Relaxed point defects in GaS (P63/mmc)

Each is one defect in a periodic cell, named by the atoms that it adds and removes. Nearby atoms may have rearranged, and its site needn't be the most stable one. Unless it was free, the lattice is the bulk crystal's, which may come from another functional.

One interstitial Na atom (Ga28NaS28, atomic moments summing to 0.4 μB), relaxed in r2SCAN+rVV10:
57
Lattice="7.162 6.2024 0 -1.7905 9.3037 0 0 0 15.5072" pbc="T T T"
S 1.785 5.14 1.669
S 3.568 8.238 1.662
S 1.788 11.344 1.66
S 5.368 11.333 1.659
S 0.001 2.023 1.809
S 5.378 5.151 1.793
S -0.024 8.245 1.799
Ga 1.833 3.09 2.782
Ga -0.016 6.113 2.781
Ga 3.53 6.193 2.783
Ga 1.814 9.294 2.776
Ga 5.313 9.281 2.776
Ga 3.58 12.32 2.775
Ga 5.356 15.462 2.965
Ga 1.801 3.126 5.206
Ga -0.017 6.205 5.207
Ga 3.555 6.231 5.209
Ga 1.794 9.328 5.204
Ga 5.34 9.33 5.201
Ga 3.57 12.413 5.202
Ga 7.146 6.22 5.345
S -0.006 2.129 6.282
S 1.781 5.191 6.279
S 5.33 5.175 6.3
S 0.023 8.276 6.292
S 3.574 8.295 6.285
S 1.789 11.39 6.282
S 5.36 11.393 6.28
S 0.016 4.114 9.221
S 3.587 4.116 9.219
S 1.801 7.211 9.215
S 5.353 7.231 9.209
S 0.045 10.331 9.202
S 3.594 10.315 9.222
S 5.382 13.378 9.219
Ga -1.771 9.286 10.157
Ga 1.806 3.094 10.299
Ga 0.036 6.177 10.3
Ga 3.581 6.179 10.297
Ga 1.82 9.275 10.291
Ga 5.393 9.301 10.294
Ga 3.574 12.38 10.294
Ga 0.019 0.044 12.538
Ga 1.795 3.185 12.725
Ga 0.062 6.225 12.724
Ga 3.562 6.212 12.724
Ga 1.845 9.313 12.717
Ga 5.392 9.393 12.719
Ga 3.543 12.416 12.717
S 5.399 7.261 13.702
S -0.003 10.355 13.708
S 5.374 13.482 13.691
S 0.007 4.172 13.841
S 3.588 4.162 13.84
S 1.807 7.268 13.838
S 3.59 10.366 13.831
Na -1.789 9.303 15.504

One interstitial Fe atom (FeGa28S28, charge +2, atomic moments summing to 3.8 μB), relaxed in r2SCAN+rVV10:
57
Lattice="7.162 6.2024 0 -1.7905 9.3037 0 0 0 15.5072" pbc="T T T"
S 1.809 5.161 1.518
S 3.57 8.269 1.506
S 5.403 11.348 1.502
S 1.835 11.389 1.508
S 0.022 1.974 1.603
S 5.465 5.221 1.611
S -0.056 8.307 1.588
Ga 1.859 3.108 2.619
Ga 0.006 6.158 2.615
Ga 3.558 6.235 2.621
Ga 1.811 9.34 2.609
Ga 5.336 9.294 2.608
Ga 3.637 12.367 2.618
Ga -1.762 9.294 2.899
Ga 1.808 3.093 5.064
Ga 0.02 6.204 5.06
Ga 3.61 6.199 5.068
Ga 1.803 9.3 5.055
Ga 5.395 9.293 5.055
Ga 3.61 12.413 5.066
Ga -1.768 9.301 5.298
S 1.816 5.167 6.107
S 3.605 8.274 6.109
S 1.82 11.37 6.107
S 5.398 11.363 6.108
S 0.023 2.114 6.189
S 5.358 5.144 6.198
S 0.067 8.242 6.188
S 5.308 7.264 9.312
S 0.018 10.363 9.302
S 5.353 13.393 9.31
S -0.023 4.142 9.393
S 3.556 4.136 9.396
S 1.77 7.233 9.391
S 3.559 10.34 9.394
Ga 7.144 6.205 10.2
Ga 1.766 3.093 10.436
Ga -0.021 6.212 10.444
Ga 3.572 6.206 10.446
Ga 1.766 9.307 10.432
Ga 5.355 9.301 10.441
Ga 3.569 12.413 10.437
Ga 7.138 6.212 12.599
Ga 1.739 3.139 12.885
Ga 0.039 6.212 12.892
Ga 3.565 6.166 12.892
Ga 1.818 9.271 12.879
Ga 5.369 9.348 12.887
Ga 3.516 12.397 12.883
S 5.433 7.199 13.912
S -0.09 10.283 13.889
S 5.353 13.532 13.896
S 3.54 4.118 13.993
S -0.027 4.159 14
S 1.806 7.237 13.995
S 3.566 10.344 13.984
Fe -1.789 9.303 15.503

One interstitial Fe atom (FeGa28S28, charge +4), loosely relaxed in r2SCAN+rVV10:
57
Lattice="7.162 6.2024 0 -1.7905 9.3037 0 0 0 15.5072" pbc="T T T"
Fe 0 0.001 0.019
S 0.006 1.942 1.43
S 1.79 5.166 1.393
S 5.482 5.226 1.436
S -0.104 8.332 1.439
S 3.535 8.271 1.378
S 5.384 11.331 1.374
S 1.815 11.405 1.38
Ga 5.331 9.262 2.448
Ga 1.815 3.096 2.456
Ga -0.028 6.175 2.455
Ga 3.568 6.229 2.457
Ga 1.777 9.356 2.454
Ga 3.629 12.384 2.456
Ga 7.152 6.203 2.778
Ga 1.769 3.091 4.918
Ga -0.009 6.219 4.913
Ga 3.594 6.195 4.916
Ga 1.781 9.302 4.914
Ga 5.382 9.296 4.91
Ga 3.581 12.421 4.917
Ga 7.156 6.205 5.191
S 1.791 5.17 5.926
S 3.588 8.271 5.935
S 1.791 11.374 5.934
S 5.373 11.369 5.937
S 0.052 8.245 6.038
S -0.001 2.122 6.053
S 5.327 5.138 6.054
S 0.046 10.371 9.439
S 5.375 13.384 9.439
S 5.326 7.261 9.451
S 0 4.139 9.569
S 3.583 4.131 9.567
S 1.788 7.237 9.578
S 3.585 10.336 9.58
Ga -1.781 9.3 10.315
Ga 1.792 3.083 10.583
Ga -0.012 6.213 10.591
Ga 3.603 6.205 10.583
Ga 1.776 9.317 10.583
Ga 5.385 9.281 10.587
Ga 3.608 12.418 10.583
Ga -1.778 9.301 12.719
Ga 1.749 3.113 13.045
Ga 3.604 6.15 13.045
Ga 1.803 9.286 13.044
Ga 5.406 9.325 13.045
Ga 3.569 12.416 13.041
Ga 0.034 6.242 13.055
S 3.562 4.1 14.117
S -0.005 4.172 14.125
S 1.836 7.237 14.111
S 5.484 7.171 14.064
S -0.114 10.271 14.07
S 3.589 10.342 14.101
S 5.371 13.573 14.077

One interstitial Fe atom (FeGa28S28, atomic moments summing to 2.2 μB), relaxed in r2SCAN+rVV10:
57
Lattice="7.162 6.2024 0 -1.7905 9.3037 0 0 0 15.5072" pbc="T T T"
S 0.002 2.012 1.471
S 1.781 5.154 1.516
S 5.4 5.174 1.485
S 3.574 8.249 1.501
S -0.028 8.279 1.483
S 5.372 11.346 1.509
S 1.798 11.36 1.502
Ga 1.786 3.073 2.568
Ga -0.016 6.197 2.571
Ga 3.577 6.186 2.574
Ga 1.781 9.294 2.572
Ga 5.365 9.266 2.568
Ga 3.586 12.395 2.57
Ga 5.365 15.495 2.657
Ga 1.78 3.093 5.011
Ga -0.006 6.202 5.014
Ga 3.572 6.194 5.017
Ga 1.785 9.296 5.016
Ga 5.364 9.294 5.01
Ga 3.573 12.399 5.013
Ga 7.154 6.197 5.08
S -0.002 2.075 6.107
S 1.785 5.16 6.091
S 5.358 5.154 6.107
S 0.009 8.26 6.108
S 3.581 8.264 6.092
S 1.787 11.366 6.087
S 5.371 11.364 6.082
S 0.005 4.142 9.419
S 3.589 4.141 9.413
S 1.794 7.244 9.407
S 5.367 7.245 9.394
S 0.016 10.35 9.396
S 3.591 10.346 9.407
S 5.377 13.434 9.395
Ga -1.78 9.309 10.427
Ga 1.804 3.105 10.488
Ga 0.011 6.213 10.489
Ga 3.588 6.212 10.486
Ga 1.805 9.313 10.484
Ga 5.381 9.304 10.486
Ga 3.594 12.413 10.488
Ga 0.01 0.012 12.851
Ga 1.79 3.111 12.93
Ga 0.011 6.239 12.933
Ga 3.594 6.212 12.93
Ga 1.801 9.318 12.926
Ga 5.394 9.311 12.929
Ga 3.587 12.432 12.932
S 3.577 4.146 14
S 0.006 4.159 13.994
S 5.397 7.231 14.018
S 1.8 7.255 14
S -0.016 10.335 14.015
S 3.596 10.352 13.984
S 5.372 13.486 14.029
Fe 7.159 6.204 15.49

One interstitial Fe atom (FeGa28S28, charge +1, atomic moments summing to 3 μB), relaxed in r2SCAN+rVV10:
57
Lattice="7.162 6.2024 0 -1.7905 9.3037 0 0 0 15.5072" pbc="T T T"
S 1.815 5.17 1.539
S 3.595 8.266 1.52
S 1.827 11.38 1.527
S 5.403 11.358 1.525
S 0.031 1.99 1.578
S 5.463 5.206 1.588
S -0.037 8.305 1.575
Ga 1.836 3.102 2.617
Ga 0.013 6.186 2.616
Ga 3.592 6.219 2.618
Ga 1.815 9.321 2.609
Ga 5.373 9.291 2.607
Ga 3.623 12.387 2.616
Ga -1.764 9.302 2.842
Ga 1.82 3.102 5.058
Ga 0.02 6.202 5.057
Ga 3.603 6.209 5.058
Ga 1.809 9.309 5.054
Ga 5.393 9.3 5.051
Ga 3.611 12.406 5.057
Ga -1.765 9.307 5.243
S 1.818 5.171 6.12
S 3.607 8.277 6.123
S 1.823 11.374 6.124
S 5.4 11.367 6.122
S 0.028 2.11 6.175
S 5.366 5.152 6.174
S 0.062 8.25 6.177
S 5.313 7.256 9.323
S 0.01 10.355 9.325
S 5.348 13.395 9.324
S -0.025 4.138 9.38
S 3.553 4.133 9.377
S 1.767 7.229 9.378
S 3.557 10.335 9.382
Ga 7.14 6.199 10.254
Ga 1.766 3.1 10.443
Ga 3.566 6.198 10.446
Ga 1.772 9.297 10.443
Ga 5.355 9.303 10.446
Ga 3.557 12.404 10.443
Ga -0.018 6.206 10.45
Ga 7.14 6.204 12.657
Ga 1.752 3.119 12.886
Ga 0.002 6.214 12.894
Ga 3.561 6.186 12.89
Ga 1.784 9.288 12.884
Ga 5.361 9.32 12.887
Ga 3.539 12.404 12.885
S 5.412 7.2 13.925
S -0.087 10.3 13.912
S 5.345 13.517 13.923
S -0.028 4.147 13.977
S 3.548 4.127 13.974
S 1.781 7.24 13.979
S 3.559 10.337 13.964
Fe -1.789 9.304 15.504

One interstitial Fe atom (FeGa28S28, charge +3, atomic moments summing to 4.6 μB), relaxed in r2SCAN+rVV10:
57
Lattice="7.162 6.2024 0 -1.7905 9.3037 0 0 0 15.5072" pbc="T T T"
S 1.771 5.171 1.495
S 3.524 8.277 1.486
S 1.791 11.398 1.487
S 5.361 11.352 1.477
S -0.016 1.98 1.566
S 5.431 5.231 1.573
S -0.098 8.319 1.579
Ga 1.818 3.122 2.598
Ga -0.037 6.15 2.599
Ga 3.513 6.246 2.6
Ga 5.291 9.299 2.584
Ga 1.78 9.363 2.6
Ga 3.594 12.372 2.591
Ga 7.133 6.212 2.885
Ga 1.758 3.103 5.047
Ga -0.031 6.217 5.046
Ga 3.559 6.206 5.048
Ga 5.348 9.303 5.038
Ga 3.562 12.42 5.042
Ga 1.748 9.311 5.05
Ga 7.135 6.215 5.304
S 1.766 5.176 6.082
S 3.557 8.282 6.081
S 1.771 11.382 6.086
S 5.348 11.374 6.085
S -0.025 2.128 6.172
S 5.309 5.15 6.172
S 0.014 8.251 6.176
S 5.36 7.255 9.326
S 0.067 10.356 9.328
S 5.402 13.378 9.328
S 0.027 4.132 9.418
S 3.605 4.123 9.415
S 1.817 7.224 9.421
S 3.609 10.329 9.419
Ga -1.759 9.292 10.194
Ga 3.626 6.194 10.45
Ga 1.815 3.086 10.458
Ga 0.027 6.203 10.466
Ga 1.815 9.3 10.453
Ga 5.406 9.289 10.456
Ga 3.619 12.403 10.453
Ga -1.758 9.296 12.613
Ga 1.781 3.134 12.908
Ga 3.595 6.144 12.9
Ga 0.084 6.207 12.918
Ga 1.862 9.261 12.901
Ga 5.412 9.356 12.902
Ga 3.558 12.384 12.901
S 5.473 7.187 13.921
S -0.056 10.276 13.928
S 5.391 13.528 13.933
S 3.585 4.108 14.012
S 0.014 4.153 14.024
S 1.851 7.229 14.015
S 3.605 10.336 14.006
Fe -1.789 9.304 15.503
